Relaxed structures from a DFT study of the etch step (*Ge)2(*SiF)SiF → the surface without it + SiF2(g) (SiF2 leaving, with its neighbour's F; Ge in place of two of the site's Si neighbours) on Si(100)-(2×1), with one F on each dimer atom

They can include metastable forms and reference structures, such as a clean host or a free molecule. Learned potentials proposed many of the starting structures, and made any amorphous part.

A slab (F6Ge2H16Si53), relaxed in r2SCAN+rVV10 with the first 32 atoms held:
77
Lattice="10.8715 0 0 0 10.8715 0 0 0 25" pbc="T T F"
H 0.806 0.806 6.004
H 6.24 0.804 6
H 1.912 1.912 6.004
H 7.35 1.914 6
H 3.523 3.523 6.004
H 8.957 3.522 6
H 4.63 4.63 6.004
H 10.068 4.632 6
H 0.804 6.24 6
H 6.241 6.241 6.004
H 1.914 7.35 6
H 7.348 7.348 6.004
H 3.522 8.957 6
H 8.959 8.959 6.004
H 4.632 10.068 6
H 10.066 10.066 6.004
Si 0 0 6.927
Si 5.436 0 6.927
Si 2.718 2.718 6.927
Si 8.154 2.718 6.927
Si 0 5.436 6.927
Si 5.436 5.436 6.927
Si 2.718 8.154 6.927
Si 8.154 8.154 6.927
Si 4.077 1.359 8.286
Si 9.513 1.359 8.286
Si 1.359 4.077 8.286
Si 6.795 4.077 8.286
Si 4.077 6.795 8.286
Si 9.513 6.795 8.286
Si 1.359 9.513 8.286
Si 6.795 9.513 8.286
Si 8.139 0.015 9.637
Si 5.476 2.677 9.627
Si 10.864 2.74 9.65
Si 2.692 5.462 9.643
Si 5.414 8.161 9.65
Si 10.867 8.159 9.628
Si 8.169 5.418 9.656
Si 2.736 10.856 9.656
Si 4.097 4.056 10.883
Si 1.377 1.383 10.962
Si 1.324 6.83 11.031
Si 6.771 6.776 10.962
Si 9.5 9.525 10.951
Si 6.813 1.34 11.065
Si 9.531 4.082 11.074
Si 4.071 9.494 11.074
Si 10.87 0.027 12.27
Si 2.772 2.766 12.28
Si 5.388 5.381 12.279
Si 8.127 8.155 12.27
Si 8.174 2.713 12.446
Si 5.441 10.851 12.446
Si 0.001 5.489 12.453
Si 2.664 8.153 12.453
Si 9.628 1.376 13.749
Si 4.124 1.452 13.734
Si 6.702 4.03 13.734
Si 9.425 6.856 13.742
Si 6.778 9.397 13.749
Si 1.298 9.601 13.742
Ge 1.661 4.304 13.768
Ge 3.85 6.492 13.768
Si 2.284 0.555 14.899
Si 0.652 2.35 14.948
Si 7.599 5.87 14.9
Si 5.804 7.502 14.949
Si 10.346 8.679 14.935
Si 8.632 10.394 14.93
Si 4.8 3.354 14.975
F 2.66 0.162 16.411
F 7.993 5.493 16.41
F 10.724 8.301 16.447
F 8.238 10.787 16.434
F 0.224 2.645 16.462
F 5.509 7.931 16.463
